Relaxed point defects in Cu2HgSnSeS3 (Cm)

Each is one defect in a periodic cell, named by the atoms that it adds and removes. Nearby atoms may have rearranged, and its site needn't be the most stable one. Unless it was free, the lattice is the bulk crystal's, which may come from another functional.

One Cu vacancy (Cu23Hg12S36Se12Sn12, charge -1), relaxed in r2SCAN:
95
Lattice="-12.0275 0 -5.5329 -0.0734 7.9959 -11.0764 -0.0734 -7.9959 -11.0764" pbc="T T T"
Hg -10.181 0.117 -25.098
S -8.127 -0.005 -23.47
Se -4.233 0.02 -23.401
Cu -8.17 -1.882 -22.171
Cu -8.174 1.879 -22.178
S -6.157 -2.086 -21.034
S -10.159 -1.937 -21.002
S -10.171 1.901 -21.021
S -6.193 2.091 -21.004
Sn -10.176 -0.013 -19.481
Hg -6.095 -0.006 -19.49
Sn -2.199 0.017 -19.49
Hg -10.102 3.99 -19.499
Hg -10.209 -4.014 -19.417
S -8.067 -3.998 -17.922
Se -4.197 -3.997 -17.852
S -12.051 -0.019 -17.906
Se -8.196 0.01 -17.856
S -4.067 -0.012 -17.901
Se -0.208 -0.002 -17.871
S -8.059 4.008 -17.91
Se -4.167 4.012 -17.859
Cu -12.074 -1.949 -16.669
Cu -8.075 -5.846 -16.563
Cu -8.121 -2.116 -16.64
Cu -0.125 -2.118 -16.637
Cu -4.108 -1.892 -16.603
Cu -4.134 1.89 -16.64
Cu -8.12 2.126 -16.617
Cu -0.139 2.115 -16.641
Cu -8.123 5.897 -16.624
Cu -12.098 6.129 -16.639
S -6.072 -6.094 -15.469
S -10.078 -5.834 -15.495
S -10.101 -2.085 -15.468
S -2.115 -2.098 -15.466
S -6.125 -1.912 -15.481
S -6.127 1.907 -15.476
S -10.12 2.092 -15.465
S -2.135 2.086 -15.483
S -10.115 5.927 -15.463
S -6.113 6.086 -15.483
Hg -2.063 -0.003 -13.962
Hg -6.072 4.001 -13.953
Sn -10.103 -4.002 -13.93
Hg -6.062 -4.009 -13.948
Sn -2.099 -3.984 -13.886
Hg -10.068 -0.011 -13.949
Sn -6.131 -0.007 -13.934
Sn -10.134 4.013 -13.93
Sn -2.132 4.002 -13.944
S -12.009 -3.989 -12.381
S -4.025 -3.993 -12.365
S -8.012 0 -12.364
S -12.018 3.984 -12.364
S -4.02 3.999 -12.38
Se -8.137 -3.98 -12.295
Se -4.148 0.001 -12.311
Se -8.157 3.991 -12.308
Se -0.159 3.996 -12.316
Se -0.193 -4.099 -12.235
Cu -12.049 -2.11 -11.081
Cu -4.023 -2.114 -11.063
Cu -8.028 -1.874 -11.055
Cu -8.055 1.876 -11.069
Cu -0.084 1.875 -11.098
Cu -4.059 2.119 -11.083
Cu -4.073 5.895 -11.104
Cu -4.107 -5.868 -11.038
Cu -12.033 2.122 -11.034
S -2.12 -6.13 -9.965
S -6.038 -2.083 -9.925
S -10.047 -1.912 -9.933
S -2.039 -1.934 -9.925
S -10.042 1.901 -9.905
S -2.073 1.897 -9.929
S -6.056 2.089 -9.931
S -2.083 6.085 -9.945
Hg -2.006 -4.113 -8.466
Sn -6.087 -3.996 -8.383
Sn -10.112 -0.023 -8.367
Hg -6.039 -0.002 -8.393
Sn -2.087 -0.023 -8.39
Sn -6.105 4.008 -8.399
Hg -2.039 4.005 -8.422
S -11.942 0.023 -6.809
Se -8.112 0.026 -6.76
S -3.975 0.004 -6.825
Se -0.114 0.017 -6.763
Cu -4.007 -1.877 -5.52
Cu -3.988 1.886 -5.527
S -2.021 -2.069 -4.386
S -2.02 2.102 -4.37
Sn -6.063 -0.008 -2.847
Hg -1.918 0.018 -2.806
